Relaxed structures: Ta(110) on NaF(110) (rock salt structure)

The metal film is strained to fit the substrate, and the learned potential PET-MAD placed it. DFT then relaxed the substrate's upper half and the film's two nearest planes, with the rest of the film rigid.

The interface (18 F, 18 Na and 24 Ta atoms), relaxed in r2SCAN+rVV10:
60
Lattice="3.2319 4.5707 0 -6.4639 4.5707 0 0 0 28.7977" pbc="T T F"
F 0 2.282 5.5
Na -3.231 4.567 5.534
Na 0.001 4.567 5.534
F -3.232 6.853 5.5
F 0 6.853 5.5
Na -3.231 9.138 5.534
Na -1.616 2.283 7.053
F -4.847 4.569 7.065
F -1.615 4.569 7.065
F 1.616 4.569 7.065
Na -4.848 6.854 7.053
Na -1.616 6.854 7.053
Na 0 0 8.72
F -3.232 2.285 8.72
F 0 2.285 8.72
Na -3.232 4.571 8.72
Na 0 4.571 8.72
F -3.232 6.856 8.72
Na -1.616 2.288 10.294
Na 1.623 2.302 10.299
Na -1.625 6.846 10.299
F -4.85 4.574 10.353
F -1.624 4.563 10.391
F 1.619 4.585 10.391
F 0.038 2.325 11.911
F -0.044 6.83 11.912
F -3.235 6.863 11.938
Na -6.416 4.59 11.984
Na -3.285 4.565 11.983
Na -0.003 4.578 12.05
Na -1.62 2.296 13.377
Na 1.633 2.354 13.519
Na -1.639 6.802 13.521
F -1.829 4.443 13.667
F -4.847 4.58 13.666
F 1.832 4.722 13.668
Ta -2.092 4.147 15.842
Ta 2.093 5.022 15.842
Ta -4.847 4.584 15.857
Ta 0.328 2.871 16.366
Ta -0.326 6.299 16.366
Ta -3.231 6.87 16.366
Ta -1.614 2.3 18.451
Ta -4.322 3.105 18.529
Ta 2.666 3.817 18.541
Ta -2.662 5.355 18.541
Ta -5.37 6.067 18.53
Ta 0.002 4.586 18.551
Ta -1.076 0.777 20.883
Ta 0.54 3.063 20.883
Ta -2.153 3.824 20.883
Ta -4.847 4.586 20.883
Ta -0.537 6.11 20.883
Ta -3.231 6.872 20.883
Ta 1.079 1.539 23.213
Ta -1.615 2.301 23.213
Ta -4.308 3.063 23.213
Ta 2.695 3.824 23.213
Ta 0.001 4.586 23.213
Ta -2.692 5.348 23.213

The substrate's slab alone (18 F and 18 Na atoms), relaxed in r2SCAN+rVV10:
36
Lattice="3.2319 4.5707 0 -6.4639 4.5707 0 0 0 28.7977" pbc="T T F"
F 0 2.282 5.5
Na -3.231 4.567 5.534
Na 0.001 4.567 5.534
F -3.232 6.853 5.5
F 0 6.853 5.5
Na -3.231 9.138 5.534
Na -1.616 2.283 7.053
F -4.847 4.569 7.065
F -1.615 4.569 7.065
F 1.616 4.569 7.065
Na -4.848 6.854 7.053
Na -1.616 6.854 7.053
Na 0 0 8.72
F -3.232 2.285 8.72
F 0 2.285 8.72
Na -3.232 4.571 8.72
Na 0 4.571 8.72
F -3.232 6.856 8.72
Na -1.616 2.285 10.336
Na 1.616 2.285 10.336
F -4.848 4.571 10.336
F -1.616 4.571 10.336
F 1.616 4.571 10.336
Na -1.616 6.856 10.336
Na -0.002 0.001 12.001
F -3.234 2.287 11.993
F -0.003 2.287 11.993
Na -3.233 4.571 12.001
Na -0.002 4.571 12.001
F -3.234 6.857 11.993
Na -1.622 2.284 13.523
Na 1.61 2.284 13.523
F -4.851 4.573 13.549
F -1.619 4.573 13.549
F 1.613 4.573 13.549
Na -1.622 6.855 13.523

The strained film alone (24 Ta atoms), relaxed in r2SCAN+rVV10:
24
Lattice="3.2319 4.5707 0 -6.4639 4.5707 0 0 0 28.7977" pbc="T T F"
Ta -1.217 1.026 15.85
Ta 0.399 3.312 15.85
Ta -2.294 4.073 15.85
Ta -4.988 4.835 15.85
Ta -0.678 6.359 15.85
Ta -3.372 7.12 15.85
Ta 0.937 1.788 18.149
Ta -1.756 2.549 18.149
Ta -4.449 3.311 18.149
Ta 2.553 4.073 18.149
Ta -0.14 4.835 18.149
Ta -2.833 5.596 18.149
Ta -1.217 1.025 20.49
Ta 0.399 3.311 20.49
Ta -2.294 4.072 20.49
Ta -4.987 4.834 20.49
Ta -0.678 6.358 20.49
Ta -3.371 7.12 20.49
Ta 0.938 1.787 22.82
Ta -1.755 2.549 22.82
Ta -4.449 3.311 22.82
Ta 2.554 4.072 22.82
Ta -0.139 4.834 22.82
Ta -2.833 5.596 22.82
